Relaxed structures: P42/mnm FeF2(110) on Fm-3m MgO(100)

2 cells of FeF2(110) on 5 of MgO(100), with [001] along [01-3]; the film is strained by +1.3% and −0.7% in the plane and +0.3% along its normal. The learned potential PET-MAD placed the film on the substrate, for up to three pairs of terminations. DFT then relaxed up to 6 Å on each side of the interface, with the rest of the substrate held and the rest of the film rigid, and the same atoms of each slab alone.

The interface (56 F, 28 Fe, 45 Mg and 45 O atoms), relaxed in r2SCAN+rVV10:
174
Lattice="2.9591 5.9181 0 -5.9181 2.9591 0 0 0 53.76" pbc="T T F"
O -1.482 1.479 6.726
Mg -2.962 2.959 6.742
Mg -0.003 2.959 6.742
O -4.441 4.438 6.726
O -1.482 4.438 6.726
O 1.477 4.438 6.726
Mg -2.962 5.918 6.742
Mg -0.003 5.918 6.742
Mg 2.956 5.918 6.742
O -1.482 7.397 6.726
Mg -1.482 1.479 8.83
O -2.962 2.958 8.849
O -0.003 2.959 8.849
Mg -4.441 4.439 8.83
Mg -1.482 4.439 8.83
Mg 1.477 4.439 8.83
O -2.962 5.918 8.849
O -0.003 5.918 8.849
O 2.956 5.918 8.849
Mg -1.482 7.397 8.83
O -1.481 1.479 10.942
Mg -2.961 2.959 10.925
Mg -0.002 2.959 10.925
O -4.44 4.438 10.942
O -1.481 4.438 10.942
O 1.478 4.438 10.942
Mg -2.961 5.918 10.925
Mg -0.002 5.918 10.925
Mg 2.957 5.918 10.925
O -1.481 7.397 10.942
O 0 0 13.025
Mg -1.48 1.48 13.025
O -2.959 2.959 13.025
O 0 2.959 13.025
Mg -4.439 4.439 13.025
Mg -1.48 4.439 13.025
Mg 1.48 4.439 13.025
O -2.959 5.918 13.025
O 0 5.918 13.025
Mg -1.48 7.398 13.025
Mg 0 0 15.117
O -1.48 1.48 15.117
Mg -2.959 2.959 15.117
Mg 0 2.959 15.117
O -4.439 4.439 15.117
O -1.48 4.439 15.117
O 1.48 4.439 15.117
Mg -2.959 5.918 15.117
Mg 0 5.918 15.117
O -1.48 7.398 15.117
O 0 0 17.21
Mg -1.48 1.48 17.21
O -2.959 2.959 17.21
O 0 2.959 17.21
Mg -4.439 4.439 17.21
Mg -1.48 4.439 17.21
Mg 1.48 4.439 17.21
O -2.959 5.918 17.21
O 0 5.918 17.21
Mg -1.48 7.398 17.21
O -1.485 1.477 19.315
Mg -2.964 2.962 19.309
Mg -0.007 2.966 19.314
O -4.444 4.447 19.315
O -1.488 4.445 19.311
O 1.474 4.442 19.316
Mg -2.964 5.926 19.314
Mg -0.006 5.917 19.314
Mg 2.956 5.917 19.314
O -1.481 7.398 19.311
Mg -1.493 1.474 21.411
O -2.969 2.964 21.39
O -0.019 2.985 21.407
Mg 1.469 4.445 21.438
Mg -4.446 4.454 21.411
Mg -1.495 4.454 21.42
O -2.951 5.938 21.44
O -0.03 5.912 21.441
Mg -1.485 7.395 21.419
O -2.961 8.862 21.408
O -1.502 1.492 23.449
Mg -2.971 2.968 23.437
O -4.446 4.439 23.445
Mg -0.01 0.054 23.495
Mg -0.019 2.92 23.49
O 1.463 4.448 23.565
Mg -3.008 5.922 23.591
Mg 0.013 5.93 23.592
O -1.556 4.432 23.661
O -1.436 7.427 23.669
F 0.016 3.186 25.424
F -3.021 8.668 25.445
F -0.209 5.814 25.702
F -2.822 6.053 25.688
Fe -1.916 4.239 25.947
Fe -1.113 7.649 25.927
Fe 1.445 4.455 25.992
F -1.96 2.244 26.378
F -4.042 3.744 26.385
Fe -0.036 1.502 26.645
F 0.878 3.103 27.588
F 1.941 5.859 27.569
F -2.096 4.466 28.033
F -1.011 7.475 28.018
Fe -3.065 3.027 29.325
F -1.289 2.136 29.391
F -4.846 3.909 29.374
Fe -1.591 5.987 29.396
Fe 0.641 3.05 29.517
F 0.178 5.102 29.535
Fe 2.094 5.966 29.512
F -3.352 6.875 29.548
F -2.355 4.521 30.754
F -0.876 7.48 30.754
F 0.6 3.042 31.443
F 2.08 6.001 31.443
Fe -0.136 1.561 32.737
F -1.951 2.428 32.737
F -4.242 3.654 32.735
Fe -2.356 4.521 32.737
Fe 1.343 4.521 32.737
F -0.472 5.388 32.737
F -2.762 6.613 32.735
Fe -0.876 7.48 32.737
F 0.604 3.041 34.03
F 2.083 6 34.03
F -2.359 4.522 34.719
F -0.879 7.481 34.719
F -1.283 2.175 36.011
Fe -3.095 3.041 36.013
Fe 0.603 3.041 36.013
F -4.91 3.908 36.013
F 0.197 5.134 36.011
Fe -1.616 6 36.013
Fe 2.083 6 36.013
F -3.431 6.867 36.013
F -2.355 4.521 37.307
F -0.876 7.48 37.307
F 0.6 3.042 37.996
F 2.08 6.001 37.996
Fe -0.136 1.561 39.289
F -1.951 2.428 39.289
F -4.242 3.654 39.288
Fe -2.356 4.521 39.289
Fe 1.343 4.521 39.289
F -0.472 5.388 39.289
F -2.762 6.613 39.288
Fe -0.876 7.48 39.289
F 0.604 3.041 40.583
F 2.083 6 40.583
F -2.359 4.522 41.272
F -0.879 7.481 41.272
F -1.31 2.148 42.532
Fe -3.096 3.042 42.497
F -4.885 3.934 42.535
F 0.17 5.107 42.532
Fe -1.617 6.001 42.497
F -3.405 6.894 42.535
Fe 0.602 3.04 42.576
Fe 2.082 5.999 42.576
F -2.358 4.524 43.778
F -0.879 7.483 43.778
F 0.601 3.042 44.529
F 2.081 6.001 44.529
Fe -2.354 4.529 45.718
Fe -0.874 7.488 45.718
F -2.009 2.507 45.916
F -4.179 3.591 45.915
F -0.529 5.466 45.916
F -2.7 6.55 45.915
Fe -0.132 1.574 45.959
Fe 1.347 4.533 45.959
F 0.607 3.056 47.02
F 2.086 6.015 47.02

The strained slab of P42/mnm FeF2(110) alone (56 F and 28 Fe atoms), relaxed in r2SCAN+rVV10:
84
Lattice="2.9591 5.9181 0 -5.9181 2.9591 0 0 0 35.84" pbc="T T F"
F 0.484 3.137 6.883
F 1.963 6.096 6.883
Fe -0.255 1.656 7.945
Fe 1.224 4.615 7.945
F -2.129 2.591 7.956
F -4.301 3.677 7.965
F -0.649 5.55 7.956
F -2.821 6.636 7.965
Fe -2.474 4.614 8.184
Fe -0.995 7.573 8.184
F 0.486 3.13 9.404
F 1.965 6.089 9.404
F -2.479 4.613 10.114
F -0.999 7.572 10.114
F -1.445 2.248 11.391
Fe -3.216 3.132 11.409
Fe 0.483 3.133 11.358
F -4.987 4.019 11.395
F 0.035 5.207 11.391
Fe -1.737 6.091 11.409
Fe 1.963 6.092 11.358
F -3.507 6.978 11.395
F -2.475 4.611 12.659
F -0.995 7.57 12.659
F 0.481 3.133 13.348
F 1.96 6.092 13.348
Fe -0.256 1.652 14.642
F -2.071 2.519 14.642
F -4.361 3.745 14.64
Fe -2.475 4.611 14.642
Fe 1.224 4.611 14.642
F -0.591 5.478 14.642
F -2.882 6.704 14.64
Fe -0.996 7.57 14.642
F 0.484 3.132 15.935
F 1.964 6.091 15.935
F -2.478 4.612 16.624
F -0.999 7.572 16.624
F -1.402 2.265 17.916
Fe -3.215 3.132 17.918
Fe 0.484 3.132 17.918
F -5.03 3.999 17.918
F 0.077 5.224 17.916
Fe -1.735 6.091 17.918
Fe 1.963 6.091 17.918
F -3.55 6.958 17.918
F -2.475 4.611 19.212
F -0.995 7.57 19.212
F 0.481 3.133 19.901
F 1.96 6.092 19.901
Fe -0.256 1.652 21.194
F -2.071 2.519 21.194
F -4.361 3.745 21.193
Fe -2.475 4.611 21.194
Fe 1.224 4.611 21.194
F -0.591 5.478 21.194
F -2.882 6.704 21.193
Fe -0.996 7.57 21.194
F 0.484 3.132 22.488
F 1.964 6.091 22.488
F -2.478 4.612 23.177
F -0.999 7.572 23.177
F -1.429 2.238 24.437
Fe -3.216 3.132 24.402
F -5.004 4.025 24.44
F 0.05 5.197 24.437
Fe -1.736 6.091 24.402
F -3.525 6.984 24.44
Fe 0.483 3.131 24.481
Fe 1.962 6.09 24.481
F -2.478 4.614 25.683
F -0.998 7.573 25.683
F 0.482 3.132 26.433
F 1.961 6.091 26.433
Fe -2.473 4.619 27.623
Fe -0.993 7.578 27.623
F -2.128 2.598 27.82
F -4.299 3.681 27.82
F -0.649 5.557 27.82
F -2.819 6.64 27.82
Fe -0.252 1.665 27.864
Fe 1.228 4.624 27.864
F 0.487 3.147 28.925
F 1.967 6.106 28.925
